Relaxed point defects in CsSbS2 (C2/c)

Each is one defect in a periodic cell, named by the atoms that it adds and removes. Nearby atoms may have rearranged, and its site needn't be the most stable one. Unless it was free, the lattice is the bulk crystal's, which may come from another functional.

Sn in place of one Sb atom (Cs12S24Sb11Sn, charge +1), relaxed in r2SCAN+rVV10:
48
Lattice="0 10.2916 0 6.6645 0 -11.9221 -13.8488 5.1458 -0.0718" pbc="T T T"
S -5.909 14.36 -10.775
S 3.07 4.448 -10.727
S -1.518 9.706 -10.713
Sb 1.238 6.035 -10.498
Cs 1.219 11.84 -10.482
Cs 5.819 6.38 -10.426
Cs -3.422 6.697 -10.448
Sn 5.829 10.273 -10.434
Sb -3.429 11.192 -10.444
S -0.682 4.561 -10.226
S 3.71 9.23 -10.165
S -5.266 9.612 -10.208
S -7.924 5.999 -8.198
S 1.452 5.943 -7.748
S -3.202 11.016 -7.714
Sb -0.385 4.359 -7.528
Sb -5.078 9.49 -7.473
Cs -5.155 3.597 -7.388
Cs 4.014 3.689 -7.37
Cs -0.574 8.751 -7.446
Sb 4.1 9.506 -7.414
S -2.359 5.75 -7.222
S -7.022 10.939 -7.224
S 2.189 10.948 -7.185
S -0.148 4.518 -4.773
S -9.401 4.716 -4.842
S -4.833 9.753 -4.756
Cs -6.664 6.851 -4.553
Sb -2.049 6.016 -4.524
Sb -11.347 6.156 -4.542
Cs 2.501 6.847 -4.478
Sb -6.796 11.164 -4.486
Cs -2.183 11.991 -4.462
S -4.012 4.606 -4.257
S -8.7 9.672 -4.241
S 0.557 9.861 -4.177
S -11.039 5.795 -1.825
S -1.827 5.782 -1.783
S -6.496 10.887 -1.785
Cs -8.283 3.601 -1.572
Cs -3.704 8.731 -1.625
Cs -12.867 8.833 -1.638
Sb -12.953 14.65 -1.605
Sb -3.77 4.335 -1.539
Sb -8.474 9.503 -1.486
S -5.653 5.855 -1.302
S -10.308 11.094 -1.269
S -0.928 0.853 -0.819

Sn in place of one Sb atom (Cs24S48Sb23Sn, charge -1), loosely relaxed in r2SCAN+rVV10:
96
Lattice="2.5681 -10.2916 11.97 2.5681 10.2916 11.97 -15.1328 0 -6.0568" pbc="T T T"
S -14.025 -0.618 -4.846
S -6.487 0.649 -1.792
Cs -13.028 -1.577 -1.621
Sb -8.395 -0.838 -1.535
S -10.31 0.641 -1.287
S -12.772 -5.767 1.18
S -8.147 -0.626 1.189
S -12.775 4.491 1.163
Cs -10.061 -3.568 1.445
Sb -10.071 0.843 1.437
Sn -0.844 1.015 1.495
Cs -5.404 1.59 1.475
S -11.978 -0.646 1.686
S -2.778 -0.64 1.78
S -5.203 -4.531 4.192
S -9.815 0.628 4.165
S -5.198 5.792 4.188
Sb -2.499 -0.86 4.341
S -0.569 0.594 4.288
Sb -7.124 -6.005 4.443
Cs -7.067 -1.579 4.444
Sb -11.726 -0.856 4.416
Cs -2.435 3.53 4.424
Cs -11.742 3.554 4.422
Cs -11.801 -6.759 4.475
Sb -7.091 4.287 4.453
S -9.026 -4.51 4.705
S -4.389 0.665 4.732
S -9.023 5.749 4.698
S -11.48 -0.638 7.144
S -6.854 -5.789 7.175
S -6.862 4.511 7.174
S -2.242 -0.678 7.266
Cs -8.814 -8.699 7.416
Sb -8.747 -4.283 7.438
Cs -4.127 -3.54 7.424
Sb -4.12 0.806 7.433
Cs -8.739 1.574 7.409
Sb -8.788 5.983 7.415
Cs -4.161 6.722 7.446
Sb 0.431 -4.299 7.462
Cs 0.403 1.552 7.487
Sb 0.462 5.993 7.485
S -1.457 -5.809 7.733
S -10.675 -5.74 7.679
S -6.059 -0.659 7.694
S -10.691 4.491 7.688
S -1.46 4.515 7.718
S -8.519 -4.51 10.163
S 0.681 -4.476 10.201
S -3.921 0.664 10.224
S -8.527 5.785 10.157
S 0.691 5.771 10.208
Cs -5.834 -6.726 10.434
Sb -10.445 -5.985 10.394
Cs -10.394 -1.576 10.385
Sb -5.824 -0.823 10.437
Cs -5.835 3.537 10.434
Sb -10.427 4.29 10.428
Sb -1.225 4.29 10.442
Sb -1.207 -5.985 10.474
Cs -1.273 -1.575 10.485
Cs -1.208 8.713 10.52
S -7.736 0.653 10.641
S -3.14 -4.518 10.7
S 1.487 0.615 10.732
S -3.133 5.775 10.705
S -0.987 -5.733 13.188
S -5.605 -0.652 13.176
S -0.971 4.503 13.179
Sb -2.921 -4.282 13.422
Cs -7.527 -3.54 13.437
Sb -7.551 0.807 13.429
Sb -2.883 5.987 13.444
Cs 1.738 -3.564 13.46
Sb 1.733 0.834 13.46
Cs -2.916 1.574 13.455
Cs 1.741 6.782 13.459
S -9.421 -0.685 13.605
S -4.806 -5.797 13.69
S -0.182 -0.645 13.723
S -4.799 4.503 13.691
S -7.27 0.676 16.133
S 1.987 0.623 16.189
Cs -4.603 -1.58 16.424
Cs 0.074 3.553 16.445
Sb -9.15 -0.858 16.535
Sb 0.074 -0.857 16.452
S 2.791 -4.486 16.718
S -1.846 0.617 16.698
S 2.783 5.762 16.711
S 0.314 -0.639 19.18
Sb -1.601 0.841 19.422
Cs 3.072 1.551 19.435
S -3.516 -0.639 19.679
S 4.044 0.585 22.638

Sn in place of one Sb atom (Cs24S48Sb23Sn, atomic moments summing to 0.6 μB), relaxed in r2SCAN+rVV10:
96
Lattice="2.5681 -10.2916 11.97 2.5681 10.2916 11.97 -15.1328 0 -6.0568" pbc="T T T"
S -6.483 0.628 -1.792
Cs -13.026 -1.6 -1.548
Sb -8.397 -0.853 -1.539
S -10.315 0.624 -1.287
S -12.767 -5.789 1.17
S -8.153 -0.637 1.189
S -12.77 4.503 1.165
Cs -10.064 -3.561 1.443
Sb -10.069 0.839 1.442
Sn -0.832 0.59 1.488
Cs -5.432 1.572 1.458
S -11.984 -0.641 1.696
S -2.845 -0.776 1.77
S -5.199 -4.516 4.194
S -9.816 0.631 4.169
S -0.628 0.648 4.162
S -5.204 5.782 4.192
Cs -11.711 -6.727 4.417
Sb -7.113 -5.997 4.445
Cs -7.118 -1.598 4.441
Sb -2.533 -0.878 4.445
Sb -11.731 -0.847 4.424
Cs -11.731 3.55 4.424
Sb -7.114 4.297 4.448
Cs -2.523 3.566 4.477
S -9.025 -4.514 4.7
S -4.422 0.617 4.724
S -9.032 5.773 4.699
S -11.386 9.512 7.121
S -6.871 -5.795 7.175
S -11.486 -0.637 7.151
S -2.248 -0.623 7.197
S -6.865 4.502 7.175
Cs -8.799 -8.722 7.433
Sb -8.783 -4.313 7.429
Cs -8.775 1.577 7.426
Sb -8.781 5.984 7.429
Cs -4.165 6.73 7.448
Sb 0.449 -4.312 7.477
Cs -4.163 -3.565 7.451
Sb -4.168 0.841 7.457
Cs 0.452 1.586 7.463
Sb 0.446 5.98 7.473
S -10.7 -5.79 7.68
S -1.465 -5.792 7.729
S -6.078 -0.647 7.701
S -10.684 4.487 7.683
S -1.468 4.5 7.724
S -8.533 -4.517 10.156
S 0.701 -4.518 10.204
S -3.919 0.632 10.184
S -8.532 5.781 10.159
S 0.697 5.769 10.2
Cs -5.833 -6.745 10.432
Sb -10.445 -5.999 10.407
Cs -10.448 -1.593 10.411
Sb -5.829 -0.852 10.431
Cs -5.833 3.553 10.432
Sb -10.44 4.293 10.41
Cs -1.209 8.691 10.443
Sb -1.213 -5.998 10.457
Cs -1.218 -1.592 10.452
Sb -1.219 4.291 10.453
S -3.128 -4.52 10.706
S -7.742 0.629 10.678
S 1.487 0.632 10.73
S -3.129 5.777 10.703
S -0.967 -5.785 13.183
S -5.589 -0.644 13.161
S -0.984 4.49 13.181
Sb -2.886 -4.311 13.434
Cs -7.498 -3.565 13.41
Sb -7.502 0.841 13.405
Cs -2.887 1.576 13.435
Sb -2.888 5.984 13.434
Cs 1.736 -3.56 13.459
Sb 1.732 0.842 13.459
Cs 1.733 6.651 13.461
S -4.797 -5.796 13.689
S -9.417 -0.628 13.663
S -0.181 -0.641 13.713
S -4.801 4.498 13.688
S -7.238 0.619 16.138
S 1.986 0.635 16.188
Cs -4.548 -1.599 16.423
Sb -9.126 -0.879 16.413
Sb 0.074 -0.848 16.439
Cs 0.065 3.55 16.441
S 2.772 -4.521 16.715
S -1.844 0.627 16.692
S 2.774 5.767 16.72
S 0.317 -0.637 19.167
Sb -1.601 0.839 19.42
Cs 3.02 1.585 19.454
S -3.514 -0.641 19.674
S 4.101 0.643 22.755
